Relaxed surfaces of Hg2CdTe3 (Cc)

Miller indices refer to the conventional cell with roughly a = 8.1 Å, b = 14.1 Å, c = 8.1 Å, beta = 109.5°. A slab's termination, or an adsorbate's site, needn't be the most stable one. Unless it was free, the lattice is the bulk crystal's, which may come from another functional.

A (010) slab with O added as an adsorbate (4 Cd, 8 Hg, 1 O and 12 Te atoms), relaxed in r2SCAN+rVV10 with the first 16 atoms held:
25
Lattice="7.9874 0 0 2.665 7.5341 0 0 0 25.9147" pbc="T T F"
Te 4.097 2.891 5.731
Te 9.394 6.632 5.708
Hg 4.351 0.259 6.552
Hg 1.698 4.002 6.554
Cd 5.259 3.721 8.149
Hg 10.539 7.449 8.117
Te 7.93 2.768 8.302
Te 5.266 6.554 8.307
Te 4.002 2.82 10.549
Cd 3.997 0.001 10.556
Hg 1.337 3.766 10.553
Te 9.322 6.592 10.557
Te 7.998 2.822 12.863
Hg 5.333 3.762 12.86
Te 5.337 6.589 12.858
Hg 2.672 7.529 12.861
Te 9.095 6.496 14.978
Te 4.076 2.706 15.16
Cd 1.422 3.696 15.221
Hg 6.319 7.356 15.397
Hg 5.974 3.838 16.846
Cd 7.884 0.272 16.859
Te 8.389 2.792 17.69
O 3.663 6.32 17.909
Te 5.56 6.382 17.885

A (010) slab with O added as an adsorbate (4 Cd, 8 Hg, 1 O and 12 Te atoms), relaxed in r2SCAN+rVV10 with the first 16 atoms held:
25
Lattice="7.9874 0 0 2.665 7.5341 0 0 0 25.9147" pbc="T T F"
Te 4.097 2.891 5.731
Te 9.394 6.632 5.708
Hg 4.351 0.259 6.552
Hg 1.698 4.002 6.554
Cd 5.259 3.721 8.149
Hg 10.539 7.449 8.117
Te 7.93 2.768 8.302
Te 5.266 6.554 8.307
Te 4.002 2.82 10.549
Cd 3.997 0.001 10.556
Hg 1.337 3.766 10.553
Te 9.322 6.592 10.557
Te 7.998 2.822 12.863
Hg 5.333 3.762 12.86
Te 5.337 6.589 12.858
Hg 2.672 7.529 12.861
Te 4.303 2.232 15.077
Hg 6.955 6.821 15.237
Cd 8.992 3.822 15.35
Te 9.753 6.496 15.284
O 2.401 2.138 15.378
Cd 1.028 0.705 16.7
Hg 5.498 3.943 16.848
Te 5.656 6.554 17.698
Te 7.98 3.014 17.822

A (010) slab with O added as an adsorbate (4 Cd, 8 Hg, 1 O and 12 Te atoms), relaxed in r2SCAN+rVV10 with the first 16 atoms held:
25
Lattice="7.9874 0 0 2.665 7.5341 0 0 0 25.9147" pbc="T T F"
Te 8.093 2.877 5.734
Te 5.397 6.635 5.702
Hg 5.697 4.005 6.546
Cd 0.346 0.241 6.558
Cd 9.252 3.715 8.147
Hg 6.532 7.458 8.111
Te 3.939 2.775 8.302
Te 9.243 6.547 8.303
Te 7.998 2.822 10.551
Hg 5.333 3.762 10.554
Te 5.337 6.589 10.557
Hg 2.672 7.529 10.553
Cd 3.997 0.001 12.859
Te 4.002 2.82 12.865
Hg 1.337 3.766 12.861
Te 9.322 6.592 12.858
Te 7.97 2.725 15.09
Cd 5.37 3.794 15.143
Te 5.244 6.599 15.084
Hg 10.485 7.404 15.304
Hg 4.218 0.146 17.041
Hg 1.557 3.903 17.041
O 5.071 3.568 17.251
Te 9.373 6.609 17.715
Te 3.743 2.63 18.24

A (010) slab with S added as an adsorbate (4 Cd, 8 Hg, 1 S and 12 Te atoms), relaxed in r2SCAN+rVV10 with the first 16 atoms held:
25
Lattice="7.9874 0 0 2.665 7.5341 0 0 0 25.9147" pbc="T T F"
Te 4.097 2.891 5.731
Te 9.394 6.632 5.708
Hg 4.351 0.259 6.552
Hg 1.698 4.002 6.554
Cd 5.259 3.721 8.149
Hg 10.539 7.449 8.117
Te 7.93 2.768 8.302
Te 5.266 6.554 8.307
Te 4.002 2.82 10.549
Cd 3.997 0.001 10.556
Hg 1.337 3.766 10.553
Te 9.322 6.592 10.557
Te 7.998 2.822 12.863
Hg 5.333 3.762 12.86
Te 5.337 6.589 12.858
Hg 2.672 7.529 12.861
Te 3.94 2.737 15.079
Cd 9.28 3.831 15.163
Te 9.27 6.641 15.155
Hg 6.463 7.417 15.342
Cd 0.399 0.136 17.02
Hg 5.41 3.83 17.159
S 1.152 2.628 17.395
Te 5.486 6.519 17.776
Te 7.079 2.198 18.689

A (010) slab with S added as an adsorbate (4 Cd, 8 Hg, 1 S and 12 Te atoms), relaxed in r2SCAN+rVV10 with the first 16 atoms held:
25
Lattice="7.9874 0 0 2.665 7.5341 0 0 0 25.9147" pbc="T T F"
Te 4.097 2.891 5.731
Te 9.394 6.632 5.708
Hg 4.351 0.259 6.552
Hg 1.698 4.002 6.554
Cd 5.259 3.721 8.149
Hg 10.539 7.449 8.117
Te 7.93 2.768 8.302
Te 5.266 6.554 8.307
Te 4.002 2.82 10.549
Cd 3.997 0.001 10.556
Hg 1.337 3.766 10.553
Te 9.322 6.592 10.557
Te 7.998 2.822 12.863
Hg 5.333 3.762 12.86
Te 5.337 6.589 12.858
Hg 2.672 7.529 12.861
Te 9.131 6.526 15.021
Te 4.076 2.742 15.166
Cd 1.393 3.722 15.232
Hg 6.327 7.423 15.349
Hg 6.137 3.65 16.765
Cd 0.019 0.054 17.044
Te 8.509 2.651 17.686
Te 5.904 6.261 17.853
S 3.628 5.762 18.393

A (010) slab with S added as an adsorbate (4 Cd, 8 Hg, 1 S and 12 Te atoms), relaxed in r2SCAN+rVV10 with the first 16 atoms held:
25
Lattice="7.9874 0 0 2.665 7.5341 0 0 0 25.9147" pbc="T T F"
Te 8.093 2.877 5.734
Te 5.397 6.635 5.702
Hg 5.697 4.005 6.546
Cd 0.346 0.241 6.558
Cd 9.252 3.715 8.147
Hg 6.532 7.458 8.111
Te 3.939 2.775 8.302
Te 9.243 6.547 8.303
Te 7.998 2.822 10.551
Hg 5.333 3.762 10.554
Te 5.337 6.589 10.557
Hg 2.672 7.529 10.553
Cd 3.997 0.001 12.859
Te 4.002 2.82 12.865
Hg 1.337 3.766 12.861
Te 9.322 6.592 12.858
Te 7.903 2.715 15.044
Te 5.214 6.563 15.046
Cd 5.239 3.719 15.246
Hg 10.466 7.393 15.337
Hg 9.317 3.881 17.113
Hg 6.788 7.508 17.122
S 5.072 3.622 17.74
Te 9.336 6.588 17.748
Te 3.233 2.289 18.481

A (010) slab with S added as an adsorbate (4 Cd, 8 Hg, 1 S and 12 Te atoms), relaxed in r2SCAN+rVV10 with the first 16 atoms held:
25
Lattice="7.9874 0 0 2.665 7.5341 0 0 0 25.9147" pbc="T T F"
Te 8.093 2.877 5.734
Te 5.397 6.635 5.702
Hg 5.697 4.005 6.546
Cd 0.346 0.241 6.558
Cd 9.252 3.715 8.147
Hg 6.532 7.458 8.111
Te 3.939 2.775 8.302
Te 9.243 6.547 8.303
Te 7.998 2.822 10.551
Hg 5.333 3.762 10.554
Te 5.337 6.589 10.557
Hg 2.672 7.529 10.553
Cd 3.997 0.001 12.859
Te 4.002 2.82 12.865
Hg 1.337 3.766 12.861
Te 9.322 6.592 12.858
Hg 2.98 7.352 14.979
Te 8.001 2.763 15.157
Cd 5.278 3.695 15.23
Te 5.616 6.543 15.294
Hg 1.69 4.315 16.755
Te 9.529 6.965 17.477
Hg 2.454 0.897 17.706
Te 4.024 3.073 17.703
S 3.489 7.049 18.863

A (010) slab with S added as an adsorbate (4 Cd, 8 Hg, 1 S and 12 Te atoms), relaxed in r2SCAN+rVV10 with the first 16 atoms held:
25
Lattice="7.9874 0 0 2.665 7.5341 0 0 0 25.9147" pbc="T T F"
Te 4.097 2.891 5.731
Te 9.394 6.632 5.708
Hg 4.351 0.259 6.552
Hg 1.698 4.002 6.554
Cd 5.259 3.721 8.149
Hg 10.539 7.449 8.117
Te 7.93 2.768 8.302
Te 5.266 6.554 8.307
Te 4.002 2.82 10.549
Cd 3.997 0.001 10.556
Hg 1.337 3.766 10.553
Te 9.322 6.592 10.557
Te 7.998 2.822 12.863
Hg 5.333 3.762 12.86
Te 5.337 6.589 12.858
Hg 2.672 7.529 12.861
Cd 1.524 3.871 14.925
Hg 3.657 0.319 15.157
Te 9.191 6.693 15.157
Te 4.219 3.063 15.343
Cd 2.898 5.804 17.214
Hg 6.512 4.67 17.302
Te 8.437 2.811 17.424
Te 5.331 7.033 17.705
S 1.961 4.104 18.757

A (010) slab (4 Cd, 8 Hg and 12 Te atoms), relaxed in r2SCAN+rVV10 with the first 16 atoms held:
24
Lattice="7.9874 0 0 2.665 7.5341 0 0 0 25.9147" pbc="T T F"
Te 4.097 2.891 5.731
Te 9.394 6.632 5.708
Hg 4.351 0.259 6.552
Hg 1.698 4.002 6.554
Cd 5.259 3.721 8.149
Hg 10.539 7.449 8.117
Te 7.93 2.768 8.302
Te 5.266 6.554 8.307
Te 4.002 2.82 10.549
Cd 3.997 0.001 10.556
Hg 1.337 3.766 10.553
Te 9.322 6.592 10.557
Te 7.998 2.822 12.863
Hg 5.333 3.762 12.86
Te 5.337 6.589 12.858
Hg 2.672 7.529 12.861
Te 3.936 2.773 15.108
Te 9.249 6.549 15.112
Cd 9.251 3.72 15.264
Hg 6.534 7.453 15.296
Cd 0.356 0.245 16.852
Hg 5.695 3.999 16.861
Te 8.093 2.877 17.677
Te 5.401 6.63 17.708

A (010) slab (4 Cd, 8 Hg and 12 Te atoms), relaxed in RPBE with the first 8 atoms held:
24
Lattice="8.2597 0 0 2.7559 7.7897 0 0 0 26.3132" pbc="T T F"
Te 8.272 2.92 11.955
Hg 5.515 3.891 11.968
Te 5.52 6.815 11.97
Hg 2.763 7.786 11.957
Cd 4.135 0 14.35
Hg 1.381 3.894 14.348
Te 9.638 6.817 14.343
Te 4.138 2.911 14.356
Te 8.349 2.955 7.025
Te 5.556 6.852 7.001
Cd 0.322 0.228 7.791
Hg 5.866 4.121 7.768
Hg 6.775 7.728 9.447
Cd 9.583 3.845 9.476
Te 4.083 2.881 9.622
Te 9.574 6.768 9.623
Te 8.206 2.878 16.691
Te 5.458 6.774 16.677
Cd 5.447 3.849 16.827
Hg 10.919 7.721 16.857
Hg 4.471 0.239 18.525
Hg 1.723 4.128 18.536
Te 4.205 2.965 19.282
Te 9.704 6.856 19.312

A (010) slab with O added as an adsorbate (4 Cd, 8 Hg, 1 O and 12 Te atoms), relaxed in RPBE with the first 16 atoms held:
25
Lattice="8.2597 0 0 2.7559 7.7897 0 0 0 26.3132" pbc="T T F"
Te 4.205 2.965 5.781
Te 9.704 6.856 5.751
Hg 4.471 0.239 6.538
Hg 1.723 4.128 6.528
Cd 5.447 3.849 8.236
Hg 10.919 7.721 8.206
Te 8.206 2.878 8.372
Te 5.458 6.774 8.386
Cd 4.135 0 10.714
Te 4.138 2.911 10.707
Hg 1.381 3.894 10.715
Te 9.638 6.817 10.72
Te 8.272 2.92 13.108
Hg 5.515 3.891 13.095
Te 5.52 6.815 13.093
Hg 2.763 7.786 13.106
Te 4.145 2.798 15.442
Te 9.519 6.731 15.373
Cd 1.412 3.819 15.564
Hg 6.642 7.597 15.697
Hg 5.983 3.973 17.248
Cd 8.184 0.313 17.333
Te 8.516 2.96 18.057
Te 5.862 6.619 18.296
O 3.977 6.868 18.562

A (010) slab with O added as an adsorbate (4 Cd, 8 Hg, 1 O and 12 Te atoms), relaxed in RPBE with the first 16 atoms held:
25
Lattice="8.2597 0 0 2.7559 7.7897 0 0 0 26.3132" pbc="T T F"
Te 8.349 2.955 5.775
Te 5.556 6.852 5.751
Cd 0.322 0.228 6.541
Hg 5.866 4.121 6.518
Cd 9.583 3.845 8.226
Hg 6.775 7.728 8.197
Te 4.083 2.881 8.372
Te 9.574 6.768 8.373
Te 8.272 2.92 10.705
Hg 5.515 3.891 10.718
Te 5.52 6.815 10.72
Hg 2.763 7.786 10.707
Cd 4.135 0 13.1
Te 4.138 2.911 13.106
Hg 1.381 3.894 13.098
Te 9.638 6.817 13.093
Te 8.24 2.822 15.41
Cd 5.58 3.946 15.436
Te 5.413 6.827 15.397
Hg 10.821 7.657 15.637
Hg 4.295 0.111 17.473
Hg 1.542 4.012 17.486
O 5.175 3.652 17.593
Te 9.636 6.812 18.089
Te 3.856 2.719 18.635

A (010) slab with O added as an adsorbate (4 Cd, 8 Hg, 1 O and 12 Te atoms), relaxed in RPBE with the first 16 atoms held:
25
Lattice="8.2597 0 0 2.7559 7.7897 0 0 0 26.3132" pbc="T T F"
Te 8.349 2.955 5.775
Te 5.556 6.852 5.751
Cd 0.322 0.228 6.541
Hg 5.866 4.121 6.518
Cd 9.583 3.845 8.226
Hg 6.775 7.728 8.197
Te 4.083 2.881 8.372
Te 9.574 6.768 8.373
Te 8.272 2.92 10.705
Hg 5.515 3.891 10.718
Te 5.52 6.815 10.72
Hg 2.763 7.786 10.707
Cd 4.135 0 13.1
Te 4.138 2.911 13.106
Hg 1.381 3.894 13.098
Te 9.638 6.817 13.093
Te 5.313 6.709 15.292
Te 8.309 2.824 15.474
Cd 5.576 3.808 15.56
Hg 10.657 7.636 15.726
Hg 3.847 0.468 17.134
Hg 1.867 4.079 17.295
Te 4.392 2.965 18.066
Te 9.847 6.707 18.328
O 7.96 6.872 18.484

A (010) slab (4 Cd, 8 Hg and 12 Te atoms), relaxed in RPBE with the first 16 atoms held:
24
Lattice="8.2597 0 0 2.7559 7.7897 0 0 0 26.3132" pbc="T T F"
Te 4.205 2.965 5.781
Te 9.704 6.856 5.751
Hg 4.471 0.239 6.538
Hg 1.723 4.128 6.528
Cd 5.447 3.849 8.236
Hg 10.919 7.721 8.206
Te 8.206 2.878 8.372
Te 5.458 6.774 8.386
Cd 4.135 0 10.714
Te 4.138 2.911 10.707
Hg 1.381 3.894 10.715
Te 9.638 6.817 10.72
Te 8.272 2.92 13.108
Hg 5.515 3.891 13.095
Te 5.52 6.815 13.093
Hg 2.763 7.786 13.106
Te 4.07 2.881 15.432
Te 9.564 6.776 15.442
Cd 9.571 3.855 15.595
Hg 6.757 7.731 15.622
Cd 0.313 0.226 17.282
Hg 5.853 4.121 17.278
Te 8.332 2.958 18.041
Te 5.549 6.848 18.068

A (010) slab with CO added as an adsorbate (1 C, 4 Cd, 8 Hg, 1 O and 12 Te atoms), relaxed in RPBE with the first 16 atoms held:
26
Lattice="8.2597 0 0 2.7559 7.7897 0 0 0 26.3132" pbc="T T F"
Te 4.205 2.965 5.781
Te 9.704 6.856 5.751
Hg 4.471 0.239 6.538
Hg 1.723 4.128 6.528
Cd 5.447 3.849 8.236
Hg 10.919 7.721 8.206
Te 8.206 2.878 8.372
Te 5.458 6.774 8.386
Cd 4.135 0 10.714
Te 4.138 2.911 10.707
Hg 1.381 3.894 10.715
Te 9.638 6.817 10.72
Te 8.272 2.92 13.108
Hg 5.515 3.891 13.095
Te 5.52 6.815 13.093
Hg 2.763 7.786 13.106
Te 4.083 2.876 15.439
Te 9.58 6.767 15.438
Cd 9.584 3.844 15.583
Hg 6.782 7.722 15.613
Cd 0.307 0.208 17.307
Hg 5.869 4.113 17.29
Te 8.351 2.951 18.034
Te 5.563 6.845 18.059
C 9.731 6.882 20.382
O 9.341 6.613 21.418

A (010) slab with CO added as an adsorbate (1 C, 4 Cd, 8 Hg, 1 O and 12 Te atoms), relaxed in RPBE with the first 16 atoms held:
26
Lattice="8.2597 0 0 2.7559 7.7897 0 0 0 26.3132" pbc="T T F"
Te 8.349 2.955 5.775
Te 5.556 6.852 5.751
Cd 0.322 0.228 6.541
Hg 5.866 4.121 6.518
Cd 9.583 3.845 8.226
Hg 6.775 7.728 8.197
Te 4.083 2.881 8.372
Te 9.574 6.768 8.373
Te 8.272 2.92 10.705
Hg 5.515 3.891 10.718
Te 5.52 6.815 10.72
Hg 2.763 7.786 10.707
Cd 4.135 0 13.1
Te 4.138 2.911 13.106
Hg 1.381 3.894 13.098
Te 9.638 6.817 13.093
Te 8.205 2.876 15.439
Te 5.455 6.776 15.424
Cd 5.449 3.853 15.576
Hg 10.915 7.719 15.608
Hg 4.455 0.24 17.283
Hg 1.724 4.121 17.285
Te 4.209 2.97 18.034
Te 9.69 6.849 18.057
C 5.291 6.712 20.815
O 4.8 6.43 21.804

A (010) slab with H added as an adsorbate (4 Cd, 1 H, 8 Hg and 12 Te atoms), relaxed in RPBE with the first 16 atoms held:
25
Lattice="8.2597 0 0 2.7559 7.7897 0 0 0 26.3132" pbc="T T F"
Te 4.205 2.965 5.781
Te 9.704 6.856 5.751
Hg 4.471 0.239 6.538
Hg 1.723 4.128 6.528
Cd 5.447 3.849 8.236
Hg 10.919 7.721 8.206
Te 8.206 2.878 8.372
Te 5.458 6.774 8.386
Cd 4.135 0 10.714
Te 4.138 2.911 10.707
Hg 1.381 3.894 10.715
Te 9.638 6.817 10.72
Te 8.272 2.92 13.108
Hg 5.515 3.891 13.095
Te 5.52 6.815 13.093
Hg 2.763 7.786 13.106
Te 4.122 2.721 15.441
Cd 1.445 3.871 15.419
Te 9.705 6.776 15.559
Hg 6.701 7.391 15.905
Hg 4.772 4.58 17.278
Cd 0.471 0.084 17.449
H 7.018 2.96 17.416
Te 8.586 2.881 18.01
Te 5.362 6.672 18.835

A (010) slab with H added as an adsorbate (4 Cd, 1 H, 8 Hg and 12 Te atoms), relaxed in RPBE with the first 16 atoms held:
25
Lattice="8.2597 0 0 2.7559 7.7897 0 0 0 26.3132" pbc="T T F"
Te 8.349 2.955 5.775
Te 5.556 6.852 5.751
Cd 0.322 0.228 6.541
Hg 5.866 4.121 6.518
Cd 9.583 3.845 8.226
Hg 6.775 7.728 8.197
Te 4.083 2.881 8.372
Te 9.574 6.768 8.373
Te 8.272 2.92 10.705
Hg 5.515 3.891 10.718
Te 5.52 6.815 10.72
Hg 2.763 7.786 10.707
Cd 4.135 0 13.1
Te 4.138 2.911 13.106
Hg 1.381 3.894 13.098
Te 9.638 6.817 13.093
Cd 5.562 3.868 15.425
Te 8.247 2.734 15.455
Te 5.556 6.785 15.533
Hg 10.817 7.41 15.867
Hg 8.939 4.575 17.294
Hg 4.59 0.047 17.424
H 2.896 2.961 17.442
Te 4.471 2.869 18.014
Te 9.551 6.711 18.788

A (010) slab with H added as an adsorbate (4 Cd, 1 H, 8 Hg and 12 Te atoms), relaxed in RPBE with the first 16 atoms held:
25
Lattice="8.2597 0 0 2.7559 7.7897 0 0 0 26.3132" pbc="T T F"
Te 8.349 2.955 5.775
Te 5.556 6.852 5.751
Cd 0.322 0.228 6.541
Hg 5.866 4.121 6.518
Cd 9.583 3.845 8.226
Hg 6.775 7.728 8.197
Te 4.083 2.881 8.372
Te 9.574 6.768 8.373
Te 8.272 2.92 10.705
Hg 5.515 3.891 10.718
Te 5.52 6.815 10.72
Hg 2.763 7.786 10.707
Cd 4.135 0 13.1
Te 4.138 2.911 13.106
Hg 1.381 3.894 13.098
Te 9.638 6.817 13.093
Hg 8.229 0.1 15.408
Cd 5.47 3.826 15.548
Te 5.465 6.791 15.48
Te 8.284 2.986 15.577
Hg 4.267 0.462 17.28
Hg 1.92 3.777 17.587
Te 9.512 6.737 17.848
Te 4.552 3.039 18.241
H 10.354 7.639 18.999
